Relaxed structures: CaYNi4Si4

In CaYNi4Si4, one Ni atom in 12 was replaced by Pd or Au. All runs used one cell of 30 atoms, in which the atoms and the lattice relaxed.

CaYNi4Si4 (Cmmm), relaxed in r2SCAN:
{"group": "Cmmm", "cell": {"a": 5.591, "b": 5.613, "c": 9.539}, "sites": [["Ca", "2a", 0, 0, 0], ["Ni", "8m", 0.25, 0.25, 0.252], ["Si", "4k", 0, 0, 0.3725], ["Si", "4l", 0, 0.5, 0.1326], ["Y", "2c", 0, 0.5, 0.5]]}

CaYNi4Si4 (Cmmm), relaxed in PBEsol:
{"group": "Cmmm", "cell": {"a": 5.551, "b": 5.572, "c": 9.517}, "sites": [["Ca", "2a", 0, 0, 0], ["Ni", "8m", 0.25, 0.25, 0.2519], ["Si", "4k", 0, 0, 0.3734], ["Si", "4l", 0, 0.5, 0.1312], ["Y", "2c", 0, 0.5, 0.5]]}

CaYNi4Si4 (Cmmm), relaxed in r2SCAN+rVV10:
{"group": "Cmmm", "cell": {"a": 5.573, "b": 5.596, "c": 9.523}, "sites": [["Ca", "2a", 0, 0, 0], ["Ni", "8m", 0.25, 0.25, 0.2519], ["Si", "4k", 0, 0, 0.3727], ["Si", "4l", 0, 0.5, 0.1321], ["Y", "2c", 0, 0.5, 0.5]]}

CaYNi4Si4 (Cmmm), relaxed in HSE06:
{"group": "Cmmm", "cell": {"a": 5.632, "b": 5.646, "c": 9.408}, "sites": [["Ca", "2a", 0, 0, 0], ["Ni", "8m", 0.25, 0.25, 0.2521], ["Si", "4k", 0, 0, 0.3707], ["Si", "4l", 0, 0.5, 0.1346], ["Y", "2c", 0, 0.5, 0.5]]}

Pd substituting for Ni in CaYNi4Si4 (Cmmm), 1 in 12, relaxed in r2SCAN:
30
Lattice="3.9846 3.9806 0 -7.9538 3.9652 0 0 0 9.5797" pbc="T T T"
Si -2.087 1.982 1.224
Si -5.862 5.959 1.224
Si -1.982 5.961 1.268
Ni -4.005 2.011 2.416
Pd 0.003 1.988 2.395
Ni -5.964 3.973 2.418
Ni -1.985 3.968 2.418
Ni 1.995 3.978 2.413
Ni -3.943 5.929 2.416
Si -3.974 3.97 3.58
Si 0.007 4.06 3.607
Si -3.972 7.862 3.607
Y -1.994 1.992 4.823
Y -5.955 5.949 4.823
Y -1.982 5.961 4.805
Si -7.953 3.964 6.022
Si -3.974 3.97 6.019
Si 0.004 3.976 6.022
Ni 0.003 1.988 7.169
Ni -5.962 3.966 7.165
Ni -1.987 3.975 7.165
Ni 1.995 3.978 7.164
Ni -3.966 5.956 7.165
Ni 0.002 5.965 7.165
Si -1.995 1.985 8.301
Si -5.954 5.955 8.301
Si -1.982 5.961 8.305
Ca -7.941 3.967 9.554
Ca -3.974 3.97 9.558
Ca -0.008 3.973 9.554

Pd substituting for Ni in CaYNi4Si4 (Cmmm), 1 in 12, relaxed in PBEsol:
30
Lattice="3.9536 3.9491 0 -7.8946 3.9364 0 0 0 9.5593" pbc="T T T"
Si -2.071 1.968 1.209
Si -5.819 5.914 1.209
Si -1.968 5.915 1.25
Ni -3.976 1.997 2.41
Pd 0.002 1.972 2.389
Ni -5.921 3.944 2.412
Ni -1.969 3.937 2.412
Ni 1.979 3.947 2.408
Ni -3.914 5.885 2.41
Si -3.945 3.941 3.582
Si 0.007 4.027 3.608
Si -3.943 7.803 3.608
Y -1.978 1.977 4.812
Y -5.912 5.904 4.812
Y -1.968 5.915 4.795
Si -7.893 3.937 6.002
Si -3.945 3.941 5.997
Si 0.003 3.945 6.002
Ni 1.979 3.947 7.15
Ni 0.002 1.972 7.156
Ni -5.917 3.935 7.151
Ni -1.973 3.946 7.151
Ni -3.937 5.911 7.151
Ni 0 5.919 7.151
Si -1.98 1.971 8.293
Si -5.91 5.91 8.293
Si -1.968 5.915 8.302
Ca -7.882 3.939 9.532
Ca -3.945 3.941 9.538
Ca -0.008 3.943 9.532

Pd substituting for Ni in CaYNi4Si4 (Cmmm), 1 in 12, relaxed in r2SCAN+rVV10:
30
Lattice="3.9715 3.9673 0 -7.9281 3.9524 0 0 0 9.5626" pbc="T T T"
Si -2.081 1.975 1.216
Si -5.843 5.939 1.216
Si -1.976 5.941 1.261
Ni -3.992 2.004 2.411
Pd 0.002 1.981 2.389
Ni -5.945 3.96 2.412
Ni -1.978 3.954 2.412
Ni 1.988 3.965 2.408
Ni -3.931 5.91 2.411
Si -3.962 3.957 3.575
Si 0.007 4.046 3.603
Si -3.959 7.836 3.603
Y -1.986 1.985 4.814
Y -5.937 5.929 4.814
Y -1.976 5.941 4.797
Si -7.927 3.951 6.01
Si -3.962 3.957 6.006
Si 0.004 3.963 6.01
Ni 0.002 1.981 7.158
Ni -5.942 3.953 7.154
Ni -1.981 3.962 7.154
Ni 1.988 3.965 7.153
Ni -3.953 5.936 7.154
Ni 0.002 5.946 7.154
Si -1.988 1.979 8.29
Si -5.935 5.936 8.29
Si -1.976 5.941 8.295
Ca -7.915 3.955 9.537
Ca -3.962 3.957 9.541
Ca -0.008 3.96 9.537

Pd substituting for Ni in CaYNi4Si4 (Cmmm), 1 in 12, relaxed in HSE06:
30
Lattice="4.0107 4.0078 0 -8.0112 3.9976 0 0 0 9.4382" pbc="T T T"
Si -2.107 1.992 1.224
Si -5.901 6.01 1.224
Si -1.999 6.005 1.269
Ni -4.04 2.034 2.382
Pd 0.002 2.002 2.355
Ni -6.015 4.012 2.382
Ni -1.993 3.991 2.382
Ni 2.007 4.006 2.379
Ni -3.968 5.968 2.382
Si -4.004 4.001 3.512
Si 0.01 4.093 3.536
Si -4.007 7.917 3.536
Y -2.009 2.006 4.748
Y -5.999 5.996 4.748
Y -1.999 6.005 4.732
Si -4.004 4.001 5.95
Si 0.003 4.005 5.955
Si -4 8.005 5.955
Ni 0.002 2.002 7.061
Ni -6.004 3.997 7.06
Ni -2.004 4.005 7.06
Ni 2.007 4.006 7.06
Ni -3.997 6.002 7.059
Ni 0 6.008 7.059
Si -2.009 2.001 8.156
Si -5.999 6.002 8.156
Si -1.999 6.005 8.16
Ca -7.997 3.998 9.414
Ca -4.004 4.001 9.42
Ca -0.011 4.004 9.414

Au substituting for Ni in CaYNi4Si4 (Cmmm), 1 in 12, relaxed in r2SCAN:
30
Lattice="3.9877 3.9823 0 -7.9554 3.9623 0 0 0 9.6336" pbc="T T T"
Si -2.131 1.977 1.191
Si -5.817 5.961 1.191
Si -1.981 5.96 1.274
Ni -4.006 2.01 2.431
Au 0.003 1.988 2.4
Ni -5.958 3.967 2.433
Ni -1.991 3.971 2.433
Ni 1.997 3.979 2.429
Ni -3.943 5.928 2.431
Si -3.974 3.969 3.601
Si 0.012 4.101 3.663
Si -3.973 7.819 3.663
Y -1.981 5.96 4.836
Y -1.989 1.995 4.863
Y -5.96 5.942 4.863
Si -3.974 3.969 6.049
Si 0.005 3.979 6.067
Si -3.966 7.941 6.067
Ni -3.987 1.988 7.205
Ni 0.003 1.988 7.212
Ni -5.958 3.961 7.205
Ni -1.991 3.977 7.205
Ni 1.997 3.979 7.204
Ni -3.962 5.95 7.205
Si -1.999 1.984 8.344
Si -5.949 5.954 8.344
Si -1.981 5.96 8.356
Ca -7.935 3.968 9.591
Ca -3.974 3.969 9.607
Ca -0.013 3.97 9.591

Au substituting for Ni in CaYNi4Si4 (Cmmm), 1 in 12, relaxed in PBEsol:
30
Lattice="3.9593 3.9536 0 -7.9008 3.9358 0 0 0 9.6027" pbc="T T T"
Si -2.119 1.963 1.181
Si -5.776 5.92 1.181
Si -1.968 5.919 1.255
Ni -3.982 1.999 2.423
Au 0.003 1.974 2.391
Ni -5.92 3.941 2.424
Ni -1.975 3.942 2.424
Ni 1.983 3.951 2.422
Ni -3.913 5.885 2.423
Si -3.947 3.942 3.599
Si 0.011 4.073 3.657
Si -3.947 7.764 3.657
Y -1.975 1.982 4.845
Y -5.92 5.902 4.845
Y -1.968 5.919 4.821
Si -3.947 3.942 6.021
Si 0.004 3.95 6.042
Si -3.94 7.887 6.042
Ni -3.96 1.975 7.183
Ni 0.003 1.974 7.191
Ni -5.917 3.933 7.183
Ni -1.978 3.95 7.183
Ni 1.983 3.951 7.181
Ni -3.934 5.909 7.183
Si -1.985 1.971 8.325
Si -5.91 5.913 8.325
Si -1.968 5.919 8.342
Ca -7.881 3.942 9.56
Ca -3.947 3.942 9.576
Ca -0.013 3.942 9.56

Au substituting for Ni in CaYNi4Si4 (Cmmm), 1 in 12, relaxed in r2SCAN+rVV10:
30
Lattice="3.9745 3.9689 0 -7.9289 3.9488 0 0 0 9.6175" pbc="T T T"
Si -2.125 1.97 1.185
Si -5.798 5.941 1.185
Si -1.974 5.94 1.266
Ni -3.993 2.003 2.426
Au 0.003 1.981 2.395
Ni -5.939 3.954 2.428
Ni -1.983 3.957 2.428
Ni 1.991 3.966 2.424
Ni -3.93 5.908 2.426
Si -3.961 3.955 3.597
Si 0.012 4.087 3.659
Si -3.96 7.793 3.659
Y -1.974 5.94 4.829
Y -1.981 1.989 4.854
Y -5.941 5.922 4.854
Si -3.961 3.955 6.036
Si 0.005 3.966 6.056
Si -3.953 7.914 6.056
Ni -3.974 1.982 7.194
Ni 0.003 1.981 7.202
Ni -5.938 3.947 7.194
Ni -1.984 3.964 7.194
Ni 1.991 3.966 7.193
Ni -3.948 5.929 7.194
Si -1.993 1.977 8.334
Si -5.929 5.934 8.334
Si -1.974 5.94 8.347
Ca -7.909 3.956 9.576
Ca -3.961 3.955 9.59
Ca -0.013 3.955 9.576

Au substituting for Ni in CaYNi4Si4 (Cmmm), 1 in 12, relaxed in HSE06:
30
Lattice="4.0161 4.0114 0 -8.0377 4.017 0 0 0 9.455" pbc="T T T"
Si -2.161 1.996 1.181
Si -5.879 6.034 1.181
Si -2.012 6.021 1.285
Ni -4.046 2.039 2.387
Au -0.001 2.007 2.357
Ni -6.034 4.03 2.389
Ni -2.005 4.001 2.389
Ni 2.007 4.012 2.386
Ni -3.993 5.991 2.387
Si -4.02 4.015 3.505
Si 0.007 4.149 3.582
Si -4.031 7.893 3.582
Y -2.012 6.021 4.74
Y -2.013 2.019 4.771
Y -6.026 6.011 4.771
Si -4.02 4.015 5.957
Si -0.005 4.018 5.988
Si -4.018 8.023 5.988
Ni -4.032 2.019 7.07
Ni -0.001 2.007 7.075
Ni -6.017 4.008 7.072
Ni -2.023 4.022 7.072
Ni 2.007 4.012 7.072
Ni -4.008 6.011 7.07
Si -2.023 2.008 8.158
Si -6.017 6.022 8.158
Si -2.012 6.021 8.174
Ca -8.016 4.02 9.413
Ca -4.02 4.015 9.436
Ca -0.023 4.011 9.413
